Computed properties of Pd2Co3NiSn8 (P1)

Pd2Co3NiSn8 was built from PdNi2Sn4 (C2/m; itself a constructed crystal) by replacing 75% of the Ni by Co in an ordered pattern.

Method
We optimised the atoms and lattice with plane-wave r2SCAN. For comparison we relaxed it with the hybrid HSE06 and PBEsol.

Computing times, on virtual CPUs of a shared AMD EPYC server
Method | k-points | One run
r2SCAN | 6×6×5 | 3.9 min on 2 CPUs
PBEsol | 6×6×5 | 2.6 min on 2 CPUs
r2SCAN (second run) | 6×6×5 | 4.2 min on 6 CPUs
HSE06 | 6×6×5 | 2.5 min on 12 CPUs
One run is the wall time to compute the 14-atom cell from scratch, at fixed geometry with those k-points, plus any analysis of its bands, orbitals and charges, which differs between methods.

The properties listed below are for a state with no moment on Co or Ni. HSE06 tends to make a metal's bands too wide and its moments too large, so a GGA is often nearer to measurement. The density of states is a broadened average over interpolated bands, and can be 20% or more from the value at the Fermi level itself.

Properties
Property | r2SCAN | HSE06 | PBEsol
Formation energy (eV/atom) | −0.134 | −0.129 | −0.287
Volume per atom (Å³) | 18.56 | 18.34 | 18.25
Bulk modulus (GPa) | n/a | n/a | 119
Density of states within 0.4 eV of E_F (states/eV per atom) | 0.56 | 0.37 | 0.61
Shear modulus (GPa) | n/a | n/a | 52
Debye temperature from elasticity (K) | n/a | n/a | 302

It has no band gap in r2SCAN, and the states at the Fermi level are mainly Co d and Sn p. It has none in HSE06 either.

Stability
At 0 K, PBEsol finds no imaginary vibration at the zone centre.

Structure
The crystal is triclinic (P1). Its primitive cell in fractional coordinates:
a, b, c = 6.597, 6.624, 6.619 Å; α, β, γ = 77°, 89.07°, 111.92°
Co 0.428 0.2764 0.0588
Co 0.4275 0.7733 0.5633
Co 0.5739 0.2272 0.4396
Ni 0.5732 0.727 0.9409
Pd 0.9977 0.9981 0.0009
Pd 0.0003 0.5012 0.4994
Sn 0.3627 0.495 0.3206
Sn 0.3609 0.0013 0.8137
Sn 0.6365 0.5012 0.6827
Sn 0.6359 0.0032 0.1855
Sn 0.8369 0.5373 0.1218
Sn 0.8367 0.0409 0.6192
Sn 0.1634 0.4575 0.8764
Sn 0.1665 0.9604 0.3771